Relaxed structures: Mg2InSbO6

In Mg2InSbO6, every Mg atom was replaced by Mn, Cu or Cd. Each began in the structure of Mg2InSbO6, and the atoms and the lattice relaxed within its symmetry.

Mg2InSbO6 (R3), relaxed in LDA (VASP):
{"group": "R3", "cell": {"a": 5.214, "c": 13.963}, "sites": [["In", "3a", 0, 0, 0.2116], ["Mg", "3a", 0, 0, 0], ["Mg", "3a", 0, 0, 0.4947], ["O", "9b", 0.0135, 0.7168, 0.6053], ["O", "9b", 0.0282, 0.3494, 0.7671], ["Sb", "3a", 0, 0, 0.7017]]}

Mn2InSbO6 (R3), spin-polarized, not the ground state, relaxed in PBEsol (our DFT code):
{"group": "R3", "cell": {"a": 5.385, "c": 14.15}, "sites": [["In", "3a", 0, 0, 0.7906], ["Mn", "3a", 0, 0, 0.0088], ["Mn", "3a", 0, 0, 0.5145], ["O", "9b", 0.0029, 0.7118, 0.3912], ["O", "9b", 0.0083, 0.3679, 0.5631], ["Sb", "3a", 0, 0, 0.2981]]}

Cu2InSbO6 (R3), spin-polarized, relaxed in PBEsol (our DFT code):
{"group": "R3", "cell": {"a": 5.239, "c": 14.087}, "sites": [["Cu", "3a", 0, 0, 0.0046], ["Cu", "3a", 0, 0, 0.4951], ["In", "3a", 0, 0, 0.2109], ["O", "9b", 0.0204, 0.7174, 0.605], ["O", "9b", 0.0266, 0.3497, 0.7663], ["Sb", "3a", 0, 0, 0.7005]]}

Cd2InSbO6 (R3), relaxed in LDA (VASP):
{"group": "R3", "cell": {"a": 5.51, "c": 13.99}, "sites": [["Cd", "3a", 0, 0, 0.4764], ["Cd", "3a", 0, 0, 0.9795], ["In", "3a", 0, 0, 0.2069], ["O", "9b", 0.0546, 0.3334, 0.7745], ["O", "9b", 0.0674, 0.7019, 0.2789], ["Sb", "3a", 0, 0, 0.7022]]}

Mn2InSbO6 (R3), held on the lattice of Mg2InSbO6, spin-polarized, relaxed in r2SCAN (our DFT code):
{"group": "R3", "cell": {"a": 5.248, "c": 14.098}, "sites": [["In", "3a", 0, 0, 0.2071], ["Mn", "3a", 0, 0, 0.4859], ["Mn", "3a", 0, 0, 0.9899], ["O", "9b", 0.0383, 0.3388, 0.7708], ["O", "9b", 0.0497, 0.6776, 0.2762], ["Sb", "3a", 0, 0, 0.7011]]}

Mn2InSbO6 (R3), held on the lattice of Mg2InSbO6, spin-polarized, relaxed in PBEsol (our DFT code):
{"group": "R3", "cell": {"a": 5.263, "c": 14.097}, "sites": [["In", "3a", 0, 0, 0.209], ["Mn", "3a", 0, 0, 0.4864], ["Mn", "3a", 0, 0, 0.9918], ["O", "9b", 0.0351, 0.3435, 0.7703], ["O", "9b", 0.044, 0.6685, 0.275], ["Sb", "3a", 0, 0, 0.7019]]}
